Relaxed point defects in Na8Mg9Al6SiP16 (P1)

Each is one defect in a periodic cell, named by the atoms that it adds and removes. Nearby atoms may have rearranged, and its site needn't be the most stable one. Unless it was free, the lattice is the bulk crystal's, which may come from another functional.

P in place of one Na atom (Al12Mg18Na15P33Si2, charge -1, atomic moments summing to 0.5 μB), loosely relaxed in r2SCAN:
80
Lattice="-0.0129 8.2454 7.1145 0.0211 8.2706 -7.1305 -14.1429 -0.0075 0.0073" pbc="T T T"
P -9.953 7.091 -5.164
P -2.702 7.269 -5.16
P -6.551 9.145 -5.159
P -13.576 9.296 -5.154
Mg -11.16 9.219 -4.596
Al -7.662 7.155 -4.48
Mg -4.124 9.208 -4.497
Al -11.192 5.192 -4.396
Al -0.47 7.293 -4.432
Si -9.969 11.34 -2.781
Al -6.524 9.323 -2.714
Al -13.54 9.462 -2.712
Mg -6.472 5.093 -2.646
Al -3.058 11.429 -2.575
Mg -13.434 13.313 -2.627
Mg -6.2 13.401 -2.627
Mg -13.636 5.13 -2.457
Mg -10.012 7.276 -2.54
Mg -2.873 7.306 -2.496
P -3.98 4.681 -2.24
P -0.751 2.907 -1.956
P -7.553 7.299 -2.013
P -0.365 7.442 -2.009
P -11.179 9.528 -1.983
P -7.778 11.283 -2.022
P -10.954 13.201 -1.95
P -7.754 3.001 -1.896
P -11.131 5.054 -1.938
P -4.272 9.426 -1.908
P -0.68 11.292 -1.926
P -3.996 13.272 -1.497
P -3.398 5.753 -0.53
Na -8.835 0.964 0.022
Na -5.295 2.957 -0.012
Na -8.762 5.202 -0.004
Na -5.477 7.566 -0.024
Na -8.856 9.327 0.017
Na -12.375 11.373 0.014
Na -8.787 13.391 0.011
Na -1.582 13.479 0.022
Na -5.268 15.434 0.032
Na -12.35 15.478 0.02
Na -1.771 1.037 0.088
Na -12.439 3.093 0.079
Na -12.405 7.193 0.058
Na -1.762 9.172 0.058
Na -5.335 11.316 0.093
Al -3.918 5.226 1.752
P -13.534 5.232 1.894
P -6.316 5.297 1.866
P -9.793 7.224 1.877
P -6.527 13.493 1.893
P -9.989 3.068 2.036
P -13.58 9.129 2.004
P -6.557 9.273 2.015
P -10.17 11.434 2.04
P -13.464 13.526 1.991
P -3.12 3.12 2.132
P -2.79 7.19 2.138
P -2.948 11.224 2.072
Mg -4.036 13.47 2.337
Mg -7.555 3.143 2.49
Mg -0.693 3.212 2.514
Mg -11.14 5.22 2.543
Mg -0.508 11.343 2.54
Al -7.566 7.224 2.633
Mg -4.152 9.132 2.608
Mg -11.166 9.205 2.581
Mg -7.749 11.416 2.575
Al -0.518 7.118 2.682
Si -2.905 11.034 4.349
Al -13.585 9.234 4.444
Mg -9.938 7.204 4.515
Al -6.502 9.356 4.458
Al -10.083 11.282 4.49
Mg -2.943 7.042 4.655
P -7.477 7.302 5.09
P -0.426 7.242 5.163
P -11.288 9.34 5.226
P -4.162 9.322 5.218

P in place of one Mg atom (Al12Mg17Na16P33Si2, charge +1), loosely relaxed in r2SCAN:
80
Lattice="-0.0129 8.2454 7.1145 0.0211 8.2706 -7.1305 -14.1429 -0.0075 0.0073" pbc="T T T"
P -2.733 7.26 -5.236
P -10.046 7.167 -5.108
P -13.514 9.148 -5.069
P -6.556 9.187 -5.13
P -11.202 9.15 -4.518
Mg -4.116 9.235 -4.548
Al -11.238 5.18 -4.368
Al -7.649 7.214 -4.429
Al -0.533 7.171 -4.426
Si -9.936 11.427 -2.792
Al -6.52 9.328 -2.685
Mg -6.423 5.098 -2.616
Mg -2.927 7.233 -2.593
Al -13.648 9.333 -2.626
Al -2.996 11.301 -2.647
Mg -13.459 13.315 -2.629
Mg -6.469 13.437 -2.563
Mg -13.605 5.072 -2.518
Mg -9.993 7.216 -2.463
P -11.224 9.478 -2.175
P -0.799 2.946 -1.979
P -3.956 4.949 -1.961
P -7.545 7.311 -1.986
P -0.483 7.318 -1.963
P -7.803 11.285 -1.962
P -10.985 13.227 -1.952
P -4.027 13.331 -1.966
P -7.771 3.032 -1.913
P -11.146 5.039 -1.928
P -4.246 9.381 -1.904
P -0.684 11.25 -1.913
Na -8.832 1.02 0.005
Na -1.821 1.023 -0.001
Na -5.29 3.138 0.018
Na -8.726 5.212 0.004
Na -5.269 7.247 0.02
Na -1.799 9.226 0.03
Na -8.796 9.293 0.025
Na -12.385 11.412 0.012
Na -5.329 11.373 0.049
Na -8.841 13.405 0.018
Na -1.697 13.472 -0.022
Na -12.357 15.458 -0.026
Na -5.301 15.507 0.013
Na -12.387 3.055 0.074
Na -1.799 5.096 0.053
Na -12.405 7.132 0.052
P -13.572 5.189 1.881
P -6.364 5.306 1.944
P -2.876 7.089 1.941
P -9.835 7.245 1.859
P -6.568 13.549 1.869
P -3.076 3.158 2.035
P -13.645 9.118 1.967
P -6.558 9.276 1.979
P -2.993 11.328 2.032
P -10.189 11.466 2.017
P -13.483 13.495 1.956
P -9.998 3.055 2.071
Mg -7.569 3.157 2.529
Mg -11.152 5.23 2.533
Mg -11.213 9.228 2.549
Mg -4.135 9.183 2.525
Mg -0.568 11.336 2.502
Mg -4.117 13.502 2.519
Mg -0.637 3.129 2.582
Al -0.586 7.107 2.636
Al -7.601 7.26 2.642
Mg -7.75 11.438 2.555
Al -4.092 5.191 2.696
Si -3.003 11.312 4.342
Al -13.615 9.258 4.413
Al -6.508 9.413 4.421
Mg -9.972 7.248 4.501
Al -10.083 11.28 4.475
Mg -2.92 7.263 4.563
P -0.466 7.25 5.111
P -7.529 7.389 5.118
P -4.168 9.479 5.147
P -11.331 9.355 5.203

Na in place of one P atom (Al12Mg18Na17P31Si2, charge +4), relaxed in r2SCAN:
80
Lattice="-0.0129 8.2454 7.1145 0.0211 8.2706 -7.1305 -14.1429 -0.0075 0.0073" pbc="T T T"
P -9.936 7.103 -5.158
P -2.717 7.295 -5.236
P -13.595 9.242 -5.088
P -6.581 9.216 -5.112
Mg -11.152 9.186 -4.556
Al -7.654 7.131 -4.467
Al -11.156 5.2 -4.401
Al -0.478 7.227 -4.429
Mg -4.258 8.998 -4.43
Si -10.086 11.322 -2.736
Mg -13.536 5.091 -2.552
Mg -6.409 5.069 -2.648
Mg -2.844 7.22 -2.575
Al -13.51 9.344 -2.632
Al -6.628 9.324 -2.649
Mg -13.436 13.362 -2.559
Mg -9.981 7.258 -2.531
Mg -6.614 13.366 -2.452
Al -2.988 11.299 -2.154
P -7.808 3.02 -1.973
P -7.522 7.269 -2.004
P -0.409 7.367 -1.981
P -4.067 13.345 -1.971
P -0.818 2.973 -1.932
P -3.913 4.948 -1.937
P -11.12 5.062 -1.937
P -4.259 9.39 -1.925
P -11.218 9.478 -1.924
P -7.904 11.232 -1.907
P -0.69 11.274 -1.917
P -11.01 13.216 -1.929
Na -1.439 5.653 -0.099
Na -1.363 0.653 -0.014
Na -8.928 0.977 0.015
Na -5.939 3.009 -0.027
Na -8.856 5.199 -0.022
Na -12.274 7.203 0.036
Na -5.377 7.185 0.006
Na -12.231 15.423 0.014
Na -5.406 15.522 0.03
Na -12.33 3.094 0.06
Na -2.999 3.188 0.059
Na -1.671 9.21 0.089
Na -8.891 9.268 0.067
Na -5.496 11.326 0.135
Na -12.282 11.395 0.057
Na -8.912 13.378 0.093
Na -1.583 13.523 0.057
P -6.508 13.504 1.843
P -13.641 5.22 1.899
P -9.844 7.205 1.89
P -6.411 5.222 1.973
P -2.878 7.069 1.974
P -13.649 9.118 2.014
P -6.553 9.237 1.968
P -2.956 11.333 1.981
P -10.196 11.424 2.021
P -13.456 13.527 1.959
P -10.071 3.057 2.082
Mg -4.15 9.214 2.518
Mg -7.77 11.42 2.525
Mg -0.524 11.366 2.503
Mg -4.104 13.5 2.485
Mg -7.696 3.119 2.636
Mg -11.173 5.213 2.568
Mg -11.199 9.207 2.575
Mg -0.432 3.131 2.692
Al -0.567 7.14 2.724
Al -7.637 7.266 2.67
Al -4.343 5.564 2.874
Si -2.967 11.332 4.267
Al -13.587 9.286 4.446
Al -6.532 9.407 4.401
Mg -9.993 7.227 4.528
Al -10.123 11.285 4.454
Mg -2.877 7.351 4.677
P -0.439 7.251 5.143
P -7.529 7.381 5.118
P -11.335 9.355 5.226
P -4.163 9.55 5.179

Na in place of one P atom (Al12Mg18Na17P31Si2, charge -2), relaxed in r2SCAN:
80
Lattice="-0.0129 8.2454 7.1145 0.0211 8.2706 -7.1305 -14.1429 -0.0075 0.0073" pbc="T T T"
P -2.739 7.418 -5.186
P -9.94 7.13 -5.137
P -6.498 9.22 -5.09
P -13.604 9.315 -5.025
Mg -3.922 9.789 -4.558
Mg -11.188 9.219 -4.519
Al -11.172 5.231 -4.395
Al -7.62 7.202 -4.446
Al -0.523 7.31 -4.42
Mg -6.373 5.111 -2.669
Mg -2.96 7.343 -2.678
Al -6.459 9.353 -2.672
Si -9.983 11.343 -2.72
Al -10.107 3.048 -2.626
Al -13.565 9.485 -2.598
Mg -13.467 13.233 -2.61
Mg -6.152 13.431 -2.561
Mg -13.587 5.129 -2.548
Mg -9.95 7.288 -2.51
Al -3.132 11.677 -2.432
P -0.804 2.955 -2.01
P -3.901 4.955 -2.042
P -7.493 7.314 -1.98
P -0.441 7.404 -1.964
P -7.797 3.035 -1.931
P -11.132 5.083 -1.929
P -11.178 9.513 -1.914
P -4.211 9.478 -1.904
P -7.793 11.29 -1.934
P -10.988 13.228 -1.941
P -0.662 11.302 -1.725
P -4.065 13.398 -1.093
Na -1.572 5.59 -0.075
Na -1.43 0.642 -0.002
Na -5.793 3.143 0.036
Na -2.941 3.057 -0.045
Na -5.263 7.112 0.043
Na -8.825 9.286 0.042
Na -1.812 9.291 -0.023
Na -12.353 11.419 0.018
Na -8.757 13.469 -0.02
Na -12.293 15.461 0.025
Na -8.824 0.99 0.076
Na -8.757 5.248 0.063
Na -12.38 7.182 0.081
Na -5.427 11.243 0.123
Na -1.532 13.524 0.065
Na -5.304 15.662 0.115
Na -12.5 3.055 0.159
P -13.648 5.118 1.927
P -9.923 7.26 1.891
P -6.561 13.521 1.892
P -6.458 5.332 1.973
P -13.728 9.072 2.002
P -6.561 9.254 2.007
P -3.017 11.213 2
P -10.213 11.439 2.05
P -13.472 13.555 1.984
P -10.023 3.064 2.1
P -2.972 6.737 2.093
Mg -4.058 13.513 2.186
Al -4.039 4.387 2.374
Mg -0.574 11.35 2.463
Mg -7.58 3.188 2.618
Mg -11.204 5.214 2.556
Al -7.66 7.232 2.646
Mg -4.117 8.976 2.556
Mg -11.287 9.227 2.568
Mg -7.76 11.43 2.558
Mg -1.073 3.123 2.651
Al -0.667 7.02 2.681
Si -3.028 11.28 4.235
Al -13.664 9.228 4.417
Al -6.527 9.381 4.43
Mg -9.989 7.249 4.512
Mg -3.044 6.945 4.665
P -0.477 7.195 5.119
P -7.532 7.353 5.121
P -4.167 9.447 5.138
P -11.374 9.365 5.225

Na in place of one P atom (Al12Mg18Na17P31Si2, charge -4), relaxed in r2SCAN:
80
Lattice="-0.0129 8.2454 7.1145 0.0211 8.2706 -7.1305 -14.1429 -0.0075 0.0073" pbc="T T T"
P -9.963 7.123 -5.168
P -2.778 7.287 -5.191
P -13.632 9.297 -5.146
P -6.433 9.114 -4.993
Mg -11.2 9.239 -4.586
Al -0.554 7.272 -4.497
Mg -7.593 11.259 -4.493
Al -11.235 5.216 -4.426
Al -7.624 7.15 -4.415
Mg -3.944 9.544 -4.064
Mg -6.336 5.051 -2.713
Al -13.535 9.436 -2.725
Si -10.086 11.424 -2.722
Mg -13.626 5.078 -2.586
Mg -2.998 7.169 -2.6
Mg -10.034 7.274 -2.551
Mg -6.472 13.352 -2.576
Al -6.381 9.207 -2.452
P -3.884 4.818 -2.097
P -0.396 7.378 -2.052
P -7.734 2.982 -1.953
P -11.162 5.052 -1.96
P -7.63 7.138 -1.979
P -11.233 9.52 -1.975
P -7.928 11.212 -1.952
P -11.062 13.35 -1.955
P -4.015 13.42 -2.048
Al -2.942 11.243 -1.873
P -0.485 11.383 -1.937
P -0.703 2.977 -1.829
Na -4.269 9.061 -0.449
Na -5.293 6.518 -0.131
Na -1.342 9.168 -0.12
Na -5.694 11.606 -0.111
Na -1.644 13.682 -0.123
Na -5.317 2.978 0.043
Na -8.768 5.153 -0.008
Na -1.825 5.163 -0.01
Na -12.392 7.206 -0.012
Na -8.74 9.206 -0.025
Na -12.437 11.46 0.025
Na -8.879 13.399 0.02
Na -12.398 15.501 0.004
Na -8.732 0.972 0.063
Na -1.917 1.105 0.131
Na -12.485 3.102 0.094
Na -5.169 15.544 0.122
P -3.034 11.318 0.77
P -3.115 3.261 1.706
P -6.509 13.486 1.841
P -13.611 5.29 1.863
P -2.928 7.224 1.905
P -9.82 7.277 1.87
P -6.429 5.205 1.985
P -13.679 9.246 2.027
P -6.432 9.244 1.979
P -10.175 11.462 2.021
P -13.546 13.49 1.954
P -10.056 3.102 2.054
Mg -3.933 13.236 2.341
Mg -1.056 11.323 2.422
Mg -11.185 5.275 2.531
Mg -3.86 9.598 2.496
Mg -7.718 11.376 2.524
Mg -0.826 3.216 2.621
Al -7.553 7.234 2.631
Al -0.638 7.209 2.603
Mg -11.228 9.258 2.554
Al -4.046 5.147 2.672
Al -6.439 9.34 4.42
Al -13.619 9.368 4.449
Mg -13.493 5.183 4.465
Mg -9.959 7.28 4.502
Mg -2.999 7.335 4.499
Si -2.908 11.076 4.503
Al -10.063 11.308 4.469
P -7.521 7.346 5.107
P -0.522 7.359 5.077
P -11.303 9.382 5.201
P -4.227 9.35 5.319

Na in place of one P atom (Al12Mg18Na17P31Si2, charge +3, atomic moments summing to 0.3 μB), relaxed in r2SCAN:
80
Lattice="-0.0129 8.2454 7.1145 0.0211 8.2706 -7.1305 -14.1429 -0.0075 0.0073" pbc="T T T"
P -9.931 7.114 -5.155
P -2.732 7.298 -5.227
P -6.536 9.216 -5.11
P -13.624 9.275 -5.089
Mg -11.178 9.193 -4.561
Al -7.636 7.146 -4.465
Mg -4.141 9.189 -4.466
Al -11.159 5.209 -4.401
Al -0.492 7.246 -4.44
Al -6.586 9.318 -2.66
Si -10.07 11.32 -2.738
Mg -6.409 5.073 -2.638
Mg -2.871 7.24 -2.594
Al -13.533 9.381 -2.65
Mg -13.447 13.327 -2.588
Mg -13.548 5.109 -2.549
Mg -9.978 7.269 -2.53
Mg -6.576 13.372 -2.476
Al -2.994 11.311 -2.307
P -7.808 3.016 -1.963
P -7.518 7.276 -1.999
P -0.422 7.385 -1.987
P -0.811 2.974 -1.927
P -3.915 4.946 -1.923
P -11.124 5.07 -1.936
P -4.252 9.393 -1.908
P -11.226 9.484 -1.931
P -7.885 11.233 -1.915
P -0.698 11.279 -1.897
P -11.01 13.212 -1.936
P -4.062 13.343 -1.935
Na -1.472 5.658 -0.096
Na -1.396 0.649 -0.023
Na -8.913 0.978 0.027
Na -5.912 3.02 -0.018
Na -8.842 5.197 -0.015
Na -12.301 7.203 0.045
Na -5.349 7.181 0.025
Na -1.611 13.497 0.045
Na -12.246 15.428 0.011
Na -12.364 3.089 0.085
Na -3.007 3.193 0.136
Na -1.708 9.24 0.073
Na -8.884 9.269 0.064
Na -5.446 11.327 0.127
Na -12.297 11.393 0.055
Na -8.9 13.381 0.087
Na -5.365 15.526 0.056
P -13.652 5.189 1.902
P -9.834 7.204 1.896
P -6.504 13.502 1.856
P -6.383 5.212 1.98
P -2.884 7.053 1.988
P -13.653 9.118 2.011
P -6.55 9.234 1.979
P -2.964 11.325 2.01
P -10.196 11.428 2.027
P -13.459 13.533 1.96
P -10.063 3.055 2.08
Mg -4.143 9.195 2.533
Mg -7.764 11.418 2.532
Mg -0.528 11.367 2.511
Mg -4.097 13.502 2.501
Mg -7.678 3.111 2.622
Mg -11.182 5.21 2.56
Mg -11.202 9.205 2.577
Mg -0.659 3.137 2.665
Al -0.572 7.124 2.703
Al -7.616 7.245 2.675
Al -4.234 5.371 2.848
Si -2.969 11.327 4.293
Al -13.598 9.276 4.445
Al -6.529 9.397 4.413
Mg -9.987 7.223 4.53
Al -10.125 11.288 4.463
Mg -2.895 7.32 4.648
P -0.443 7.237 5.132
P -7.526 7.372 5.13
P -11.338 9.355 5.227
P -4.162 9.539 5.192

Na in place of one P atom (Al12Mg18Na17P31Si2, charge -1, atomic moments summing to 0.3 μB), relaxed in r2SCAN:
80
Lattice="-0.0129 8.2454 7.1145 0.0211 8.2706 -7.1305 -14.1429 -0.0075 0.0073" pbc="T T T"
P -2.749 7.432 -5.195
P -9.944 7.131 -5.13
P -6.511 9.223 -5.077
P -13.627 9.329 -5.062
Mg -3.973 9.706 -4.552
Mg -11.207 9.214 -4.531
Al -11.17 5.223 -4.396
Al -7.629 7.191 -4.433
Al -0.528 7.315 -4.435
Mg -6.368 5.1 -2.672
Mg -2.966 7.337 -2.68
Si -10.013 11.336 -2.715
Al -6.49 9.339 -2.65
Al -13.594 9.482 -2.636
Mg -13.47 13.266 -2.629
Mg -13.584 5.139 -2.549
Mg -9.964 7.287 -2.506
Mg -6.2 13.417 -2.472
Al -3.183 11.717 -2.373
P -0.796 2.962 -2.008
P -3.9 4.959 -2.031
P -7.5 7.3 -1.966
P -0.453 7.416 -1.981
P -7.793 3.027 -1.93
P -11.132 5.075 -1.93
P -11.219 9.509 -1.92
P -4.222 9.5 -1.914
P -7.827 11.27 -1.909
P -11.005 13.226 -1.942
P -0.727 11.33 -1.833
P -4.094 13.422 -1.043
Na -2.917 3.057 -0.053
Na -1.581 5.617 -0.091
Na -1.439 0.632 -0.034
Na -5.779 3.127 0.026
Na -8.749 5.209 0.046
Na -1.804 9.313 -0.033
Na -12.364 11.414 0.02
Na -8.795 13.448 0.01
Na -12.284 15.44 0.004
Na -8.839 0.994 0.072
Na -12.48 3.066 0.134
Na -5.256 7.107 0.055
Na -12.371 7.189 0.056
Na -8.83 9.271 0.054
Na -1.528 13.527 0.06
Na -5.334 15.682 0.117
Na -5.442 11.23 0.154
P -13.645 5.148 1.899
P -9.85 7.222 1.896
P -6.576 13.516 1.894
P -6.346 5.237 2.037
P -13.7 9.085 1.986
P -6.549 9.224 2.014
P -3.003 11.235 1.998
P -10.212 11.431 2.043
P -13.473 13.559 1.977
P -10.035 3.056 2.101
P -2.953 6.786 2.084
Mg -4.074 13.523 2.141
Al -3.938 4.474 2.405
Mg -11.197 5.211 2.548
Mg -0.561 11.355 2.478
Mg -7.616 3.164 2.641
Mg -1.013 3.167 2.631
Mg -4.105 9.012 2.562
Mg -11.247 9.201 2.56
Mg -7.764 11.413 2.56
Al -0.652 7.052 2.669
Al -7.59 7.189 2.684
Si -3.017 11.297 4.236
Al -13.646 9.234 4.409
Al -6.52 9.378 4.441
Mg -9.969 7.232 4.516
Al -10.12 11.286 4.483
Mg -3.054 6.96 4.671
P -0.482 7.206 5.103
P -7.521 7.348 5.142
P -4.159 9.462 5.146
P -11.361 9.351 5.216

Na in place of one P atom (Al12Mg18Na17P31Si2, charge -3, atomic moments summing to 0.3 μB), relaxed in r2SCAN:
80
Lattice="-0.0129 8.2454 7.1145 0.0211 8.2706 -7.1305 -14.1429 -0.0075 0.0073" pbc="T T T"
P -9.951 7.113 -5.166
P -2.786 7.288 -5.147
P -13.624 9.3 -5.142
P -6.456 9.131 -5.008
Mg -11.191 9.223 -4.594
Al -0.53 7.276 -4.496
Al -11.224 5.207 -4.43
Al -7.614 7.151 -4.424
Mg -3.966 9.544 -4.079
Mg -6.353 5.034 -2.709
Al -13.52 9.44 -2.723
Si -10.095 11.415 -2.749
Mg -13.61 5.068 -2.591
Mg -2.875 7.139 -2.6
Mg -6.471 13.373 -2.588
Mg -9.998 7.263 -2.55
Al -6.494 9.299 -2.489
P -3.903 4.852 -2.06
P -4.011 13.354 -2.058
P -7.74 2.977 -1.95
P -11.151 5.052 -1.967
P -7.582 7.158 -1.981
P -0.36 7.373 -2.042
P -11.208 9.518 -1.976
P -7.955 11.259 -1.961
P -11.046 13.327 -1.964
P -0.458 11.382 -1.921
P -0.709 2.987 -1.83
Al -2.878 11.205 -1.836
Na -4.352 9.082 -0.453
Na -5.295 6.514 -0.101
Na -1.344 9.156 -0.102
Na -5.694 11.636 -0.108
Na -1.637 13.677 -0.113
Na -5.334 2.968 0.048
Na -1.808 5.14 0.017
Na -8.77 5.163 -0.012
Na -12.38 7.197 0.006
Na -8.767 9.245 -0.004
Na -12.418 11.453 0.037
Na -8.875 13.41 0.03
Na -12.394 15.506 -0.002
Na -8.753 0.957 0.052
Na -1.912 1.1 0.129
Na -12.498 3.101 0.097
Na -5.181 15.556 0.125
P -3.03 11.303 0.765
P -3.12 3.241 1.706
P -6.5 13.486 1.847
P -13.619 5.284 1.87
P -2.942 7.217 1.897
P -9.822 7.275 1.865
P -13.541 13.494 1.948
P -10.07 3.097 2.043
P -6.433 5.21 1.981
P -13.689 9.24 2.035
P -6.435 9.246 1.967
P -10.175 11.449 2.019
Mg -1.04 11.337 2.412
Mg -3.934 13.221 2.355
Mg -11.188 5.276 2.522
Mg -3.873 9.597 2.498
Mg -7.722 11.375 2.521
Mg -7.637 3.019 2.601
Mg -0.831 3.21 2.632
Al -7.557 7.241 2.624
Al -0.647 7.201 2.603
Mg -11.237 9.249 2.557
Al -4.051 5.127 2.658
Al -6.44 9.348 4.41
Mg -13.489 5.187 4.466
Mg -9.953 7.273 4.496
Mg -3.019 7.302 4.499
Al -13.631 9.361 4.452
Si -2.913 11.137 4.498
Al -10.068 11.297 4.465
P -7.512 7.354 5.104
P -0.538 7.351 5.081
P -11.314 9.372 5.202
P -4.215 9.374 5.293

Mg in place of one P atom (Al12Mg19Na16P31Si2, charge +1), relaxed in r2SCAN:
80
Lattice="-0.0129 8.2454 7.1145 0.0211 8.2706 -7.1305 -14.1429 -0.0075 0.0073" pbc="T T T"
P -2.747 7.32 -5.192
P -9.915 7.129 -5.144
P -6.468 9.222 -5.093
P -13.653 9.328 -5.082
Mg -11.213 9.202 -4.559
Mg -3.936 9.558 -4.641
Al -11.153 5.221 -4.405
Al -7.602 7.176 -4.448
Al -0.505 7.281 -4.449
Al -6.49 9.32 -2.661
Al -13.593 9.461 -2.678
Si -10.045 11.321 -2.73
Mg -13.491 13.259 -2.655
Mg -13.564 5.139 -2.561
Mg -6.396 5.074 -2.626
Mg -2.918 7.32 -2.639
Mg -9.962 7.289 -2.525
Al -3.078 11.485 -2.425
Mg -6.488 13.396 -2.434
P -0.812 2.969 -2
P -7.492 7.29 -1.982
P -0.436 7.411 -1.997
P -11.025 13.21 -1.956
P -7.802 3.016 -1.94
P -3.882 4.913 -1.919
P -11.123 5.077 -1.941
P -4.22 9.446 -1.911
P -11.243 9.5 -1.942
P -7.861 11.232 -1.905
P -0.743 11.306 -1.905
P -4.106 13.447 -1.609
Mg -2.935 3.046 -0.12
Na -1.519 5.683 -0.074
Na -1.398 0.598 0.014
Na -5.882 3.054 0.046
Na -8.814 5.189 0.012
Na -12.342 7.199 0.026
Na -1.745 9.29 -0.012
Na -12.336 11.41 0.02
Na -1.636 13.492 0.019
Na -12.271 15.429 -0.01
Na -8.872 0.982 0.063
Na -12.449 3.07 0.11
Na -5.28 7.139 0.075
Na -8.843 9.258 0.051
Na -5.395 11.323 0.102
Na -8.873 13.394 0.067
Na -5.312 15.544 0.102
P -13.67 5.154 1.885
P -9.809 7.193 1.897
P -6.513 13.496 1.895
P -13.657 9.103 1.99
P -6.547 9.216 2.001
P -2.97 11.299 1.957
P -10.194 11.43 2.029
P -13.451 13.553 1.957
P -10.043 3.049 2.084
P -6.283 5.178 2.069
P -2.908 6.946 2.065
Mg -4.076 13.506 2.436
Mg -1.068 3.172 2.478
Mg -11.202 5.201 2.54
Mg -4.118 9.122 2.512
Mg -7.757 11.406 2.545
Mg -0.522 11.367 2.459
Mg -7.643 3.115 2.643
Mg -11.202 9.195 2.558
Al -0.6 7.093 2.678
Al -7.567 7.185 2.692
Al -4.023 4.999 2.977
Si -2.977 11.311 4.201
Al -13.61 9.248 4.417
Al -6.528 9.389 4.424
Mg -9.98 7.217 4.519
Al -10.124 11.289 4.468
Mg -2.943 7.253 4.663
P -0.445 7.222 5.114
P -7.536 7.375 5.151
P -11.343 9.353 5.212
P -4.152 9.531 5.152

Mg in place of one P atom (Al12Mg19Na16P31Si2, charge +3), loosely relaxed in r2SCAN:
80
Lattice="-0.0129 8.2454 7.1145 0.0211 8.2706 -7.1305 -14.1429 -0.0075 0.0073" pbc="T T T"
P -2.753 7.271 -5.201
P -9.924 7.109 -5.144
P -6.52 9.206 -5.112
P -13.637 9.283 -5.104
Mg -11.19 9.189 -4.569
Mg -4.06 9.336 -4.578
Al -11.152 5.209 -4.382
Al -7.627 7.152 -4.448
Al -0.502 7.251 -4.44
Al -6.567 9.32 -2.679
Al -13.547 9.406 -2.687
Si -10.069 11.321 -2.74
Mg -6.417 5.072 -2.59
Mg -2.887 7.268 -2.602
Mg -13.454 13.299 -2.636
Mg -13.551 5.132 -2.518
Mg -9.976 7.281 -2.522
Mg -6.55 13.37 -2.522
Al -2.998 11.305 -2.295
P -7.512 7.289 -1.984
P -0.428 7.407 -1.992
P -0.715 11.285 -1.952
P -4.058 13.319 -1.985
P -7.815 3.015 -1.925
P -0.855 2.97 -1.88
P -3.889 4.908 -1.85
P -11.123 5.076 -1.919
P -4.247 9.397 -1.941
P -11.239 9.491 -1.941
P -7.877 11.234 -1.927
P -11.018 13.211 -1.94
Mg -2.982 3.164 -0.089
Na -1.414 0.57 0.016
Na -5.943 3.036 0.049
Na -8.832 5.21 0.008
Na -1.457 5.733 -0.05
Na -12.297 7.22 0.046
Na -1.691 9.252 0.047
Na -1.602 13.497 0.014
Na -12.252 15.41 0.008
Na -8.904 0.971 0.056
Na -12.356 3.088 0.119
Na -5.365 7.228 0.055
Na -8.881 9.286 0.072
Na -5.48 11.326 0.098
Na -12.286 11.403 0.051
Na -8.886 13.376 0.082
Na -5.37 15.487 0.087
P -13.642 5.194 1.89
P -9.823 7.221 1.911
P -6.498 13.486 1.908
P -6.387 5.216 1.964
P -2.889 7.069 2.001
P -13.66 9.137 2.048
P -6.536 9.242 2.031
P -2.962 11.322 1.996
P -10.193 11.428 2.048
P -13.459 13.529 1.988
P -10.068 3.054 2.081
Mg -0.828 3.152 2.526
Mg -4.132 9.188 2.527
Mg -0.524 11.378 2.508
Mg -4.095 13.491 2.488
Mg -7.682 3.106 2.61
Mg -11.175 5.22 2.554
Mg -11.203 9.209 2.602
Mg -7.767 11.412 2.574
Al -4.157 5.221 2.728
Al -0.575 7.122 2.698
Al -7.601 7.234 2.689
Si -2.971 11.32 4.251
Mg -9.981 7.221 4.543
Al -13.6 9.252 4.482
Al -6.538 9.396 4.463
Al -10.132 11.289 4.488
Mg -2.909 7.279 4.623
P -0.451 7.215 5.132
P -7.516 7.358 5.151
P -4.13 9.559 5.249
P -11.34 9.353 5.253

Mg in place of one P atom (Al12Mg19Na16P31Si2, charge +5), loosely relaxed in r2SCAN:
80
Lattice="-0.0129 8.2454 7.1145 0.0211 8.2706 -7.1305 -14.1429 -0.0075 0.0073" pbc="T T T"
P -2.713 7.192 -5.274
P -9.935 7.097 -5.19
P -6.479 9.038 -5.155
P -13.621 9.25 -5.16
Mg -11.206 9.188 -4.656
Al -7.652 7.048 -4.602
Al -0.488 7.225 -4.487
Mg -4.054 9.135 -4.53
Mg -7.737 11.002 -4.534
Al -11.204 5.225 -4.394
Si -10.071 11.306 -2.839
Mg -6.324 4.973 -2.663
Mg -2.817 7.162 -2.666
Al -6.431 9.187 -2.701
Al -13.6 9.373 -2.735
Al -10.089 3.039 -2.586
Mg -13.582 5.107 -2.554
Mg -9.981 7.27 -2.561
Al -2.972 11.18 -2.59
Mg -13.478 13.292 -2.615
P -11.244 9.484 -2.065
Mg -6.495 13.307 -2.132
P -3.904 4.909 -1.954
P -7.464 7.162 -2.016
P -0.419 7.358 -2.014
P -7.827 11.148 -2.03
P -4.017 13.29 -1.957
P -7.73 2.982 -1.89
P -0.761 2.957 -1.948
P -11.13 5.077 -1.941
P -4.208 9.279 -1.882
P -0.693 11.246 -1.926
P -10.994 13.149 -1.948
Na -9.038 4.889 -0.099
Na -4.722 7.028 -0.134
Na -9.612 10.135 -0.058
Na -5.149 2.996 -0.028
Na -1.666 5.119 -0.003
Na -12.47 7.179 -0.014
Na -1.656 9.208 0.016
Na -12.554 11.374 0.044
Na -1.605 13.42 0.018
Na -8.88 1.009 0.069
Na -1.702 1 0.06
Na -12.492 3.096 0.056
Na -5.187 11.218 0.134
Na -12.484 15.499 0.082
Na -5.111 15.462 0.097
Mg -7.832 7.935 0.222
Na -8.968 13.338 0.178
P -9.741 7.232 1.722
P -6.489 13.404 1.804
P -13.555 5.211 1.89
P -13.452 13.506 1.946
P -10.05 3.091 1.988
P -3.125 3.111 2.036
P -2.82 7.067 1.985
P -13.599 9.118 2.006
P -6.513 9.153 1.984
P -2.942 11.248 2.062
P -10.201 11.439 2.13
Mg -0.512 11.348 2.538
Mg -4.045 13.433 2.494
Mg -0.645 3.144 2.555
Mg -11.168 5.252 2.562
Mg -4.06 9.13 2.597
Mg -7.759 11.379 2.571
Al -0.492 7.117 2.691
Mg -11.208 9.198 2.656
Al -3.591 5.132 2.895
Al -7.918 7.647 3.008
Si -2.928 11.287 4.361
Al -13.62 9.264 4.455
Al -6.417 9.397 4.613
Mg -2.847 7.282 4.681
Mg -10.088 7.181 4.916
P -0.422 7.237 5.145
P -7.534 7.332 5.227
P -4.118 9.437 5.18
P -11.322 9.346 5.261
